Relaxed surfaces of YVO4 (I41/amd)

Miller indices refer to the conventional cell with roughly a = 7.1 Å, c = 6.3 Å. A slab's termination, or an adsorbate's site, needn't be the most stable one. Unless it was free, the lattice is the bulk crystal's, which may come from another functional.

A (100) slab (24 O, 6 V and 6 Y atoms), relaxed in r2SCAN:
36
Lattice="6.2613 0 0 0 7.1241 0 0 0 25.0312" pbc="T T F"
O 0.384 1.781 7.693
O 5.878 5.343 7.693
O 4.353 0.476 8.833
O 4.353 3.086 8.833
O 1.908 4.038 8.833
O 1.908 6.648 8.833
V 5.492 1.781 8.886
V 0.769 5.343 8.886
Y 2.311 1.781 9.016
Y 3.951 5.343 9.016
O 0.275 1.781 10.269
O 5.986 5.343 10.269
O 2.811 1.781 11.205
O 3.45 5.343 11.205
O 4.987 0.467 12.516
Y 0.757 1.781 12.516
V 3.907 1.781 12.516
O 4.987 3.095 12.516
O 1.275 4.029 12.516
V 2.355 5.343 12.516
Y 5.504 5.343 12.516
O 1.275 6.657 12.516
O 2.811 1.781 13.826
O 3.45 5.343 13.826
O 0.275 1.781 14.762
O 5.986 5.343 14.762
Y 2.311 1.781 16.016
Y 3.951 5.343 16.016
V 5.492 1.781 16.146
V 0.769 5.343 16.146
O 4.353 0.476 16.198
O 4.353 3.086 16.198
O 1.908 4.038 16.198
O 1.908 6.648 16.198
O 0.384 1.781 17.338
O 5.878 5.343 17.338

A (310) slab (40 O, 10 V and 10 Y atoms), relaxed in r2SCAN:
60
Lattice="6.2613 0 0 -3.1307 11.2642 0 0 0 27.9111" pbc="T T F"
O 2.637 10.464 7.667
O 2.003 0.503 8.341
O 3.473 6.868 8.812
V -2.372 10.711 8.78
Y 0.76 10.607 8.985
O -1.321 9.366 9.18
O 1.175 8.484 9.466
V 2.338 7.272 9.942
O 2.74 3.516 9.968
Y -0.855 7.328 10.063
O 2.845 11.18 10.108
O 1.206 6.023 10.316
O -1.234 5.134 10.604
O 3.442 0.118 11.03
V 3.895 3.92 11.088
Y 0.812 3.974 11.215
O 3.378 7.711 11.25
O 5.046 2.673 11.451
O 1.279 1.815 11.882
O -0.336 8.026 12.134
Y 5.491 0.577 12.226
V 2.35 0.555 12.279
O 2.86 4.381 12.394
O -1.878 10.581 12.696
O 1.845 9.683 12.956
O 0.318 4.665 13.285
V 0.77 8.438 13.375
Y 3.88 8.449 13.38
O 3.44 0.972 13.514
O 1.852 7.195 13.794
O 4.409 6.322 14.117
O -0.309 1.281 14.397
V -0.77 5.079 14.536
Y 2.381 5.068 14.531
O -0.318 8.852 14.626
O 4.416 3.834 14.955
O 1.878 2.936 15.215
O 3.401 9.136 15.517
V 0.78 1.698 15.633
Y 3.901 1.676 15.685
O 0.336 5.491 15.777
O 1.851 0.437 16.029
O 1.216 10.844 16.46
O 2.883 5.806 16.661
Y -0.812 9.543 16.697
V 2.367 9.597 16.823
O -0.311 2.135 16.881
O 1.234 8.383 17.307
O -1.206 7.494 17.595
O 3.416 2.337 17.804
Y 0.855 6.189 17.848
O -2.74 10.001 17.943
V 3.923 6.245 17.969
O -1.175 5.033 18.445
O 1.321 4.151 18.731
Y -0.76 2.91 18.926
V 2.372 2.806 19.132
O 2.788 6.649 19.099
O 1.127 1.75 19.57
O 3.624 3.053 20.244

A (110) slab (24 O, 6 V and 6 Y atoms), relaxed in r2SCAN:
36
Lattice="5.9311 0 0 -2.6261 5.318 0 0 0 29.7373" pbc="T T F"
O 0.68 0.119 7.585
O 3.938 2.54 7.585
V -1.97 3.989 8.458
Y 2.309 1.33 8.672
O 2.538 3.631 9.415
O -0.546 4.346 9.415
O 3.892 0.907 10.179
O 0.726 1.752 10.179
Y 0.996 3.989 11.049
V -0.657 1.33 11.096
O -0.867 2.735 12.023
O 2.859 5.242 12.023
O 2.102 2.744 12.668
O -0.11 5.233 12.668
V 2.309 1.33 13.597
Y -1.97 3.989 13.616
O 0.945 0.898 14.529
O 3.673 1.761 14.529
O -0.368 3.557 15.209
O 2.36 4.42 15.209
Y -0.657 1.33 16.121
V 0.996 3.989 16.14
O 3.415 0.085 17.07
O 1.203 2.574 17.07
O 0.446 0.076 17.714
O 4.172 2.583 17.714
V -1.97 3.989 18.641
Y 2.309 1.33 18.689
O 2.579 3.566 19.558
O -0.587 4.411 19.558
O 3.851 0.972 20.322
O 0.767 1.687 20.322
Y 0.996 3.989 21.065
V -0.657 1.33 21.279
O -0.633 2.778 22.152
O 2.625 5.199 22.152

A (100) slab (40 O, 10 V and 10 Y atoms), relaxed in r2SCAN with the first 16 atoms held:
60
Lattice="6.2613 0 0 0 7.1241 0 0 0 32.1553" pbc="T T F"
O 2.83 1.781 13.819
O 3.431 5.343 13.819
O 0.3 1.781 14.774
O 5.961 5.343 14.774
O 4.396 0.477 16.078
Y 2.348 1.781 16.078
V 5.479 1.781 16.078
O 4.396 3.085 16.078
O 1.866 4.04 16.078
V 0.783 5.343 16.078
Y 3.913 5.343 16.078
O 1.866 6.647 16.078
O 0.3 1.781 17.381
O 5.961 5.343 17.381
O 2.83 1.781 18.336
O 3.431 5.343 18.336
O 0.384 1.781 7.684
O 5.877 5.343 7.684
O 4.353 0.476 8.823
O 4.353 3.086 8.823
O 1.908 4.038 8.823
O 1.908 6.648 8.823
V 5.492 1.781 8.876
V 0.769 5.343 8.876
Y 2.312 1.781 9.009
Y 3.949 5.343 9.009
O 0.276 1.781 10.26
O 5.985 5.343 10.26
O 2.81 1.781 11.197
O 3.451 5.343 11.197
O 4.996 0.468 12.517
Y 0.768 1.781 12.499
V 3.911 1.781 12.509
O 4.996 3.094 12.517
O 1.265 4.03 12.517
V 2.35 5.343 12.509
Y 5.493 5.343 12.499
O 1.265 6.657 12.517
O 4.996 0.468 19.639
V 3.911 1.781 19.647
O 4.996 3.094 19.639
O 1.265 4.03 19.639
V 2.35 5.343 19.647
O 1.265 6.657 19.639
Y 0.768 1.781 19.656
Y 5.493 5.343 19.656
O 2.81 1.781 20.958
O 3.451 5.343 20.958
O 0.276 1.781 21.895
O 5.985 5.343 21.895
Y 2.312 1.781 23.147
Y 3.949 5.343 23.147
O 4.353 0.476 23.332
V 5.492 1.781 23.279
O 4.353 3.086 23.332
O 1.908 4.038 23.332
V 0.769 5.343 23.279
O 1.908 6.648 23.332
O 0.384 1.781 24.471
O 5.877 5.343 24.471
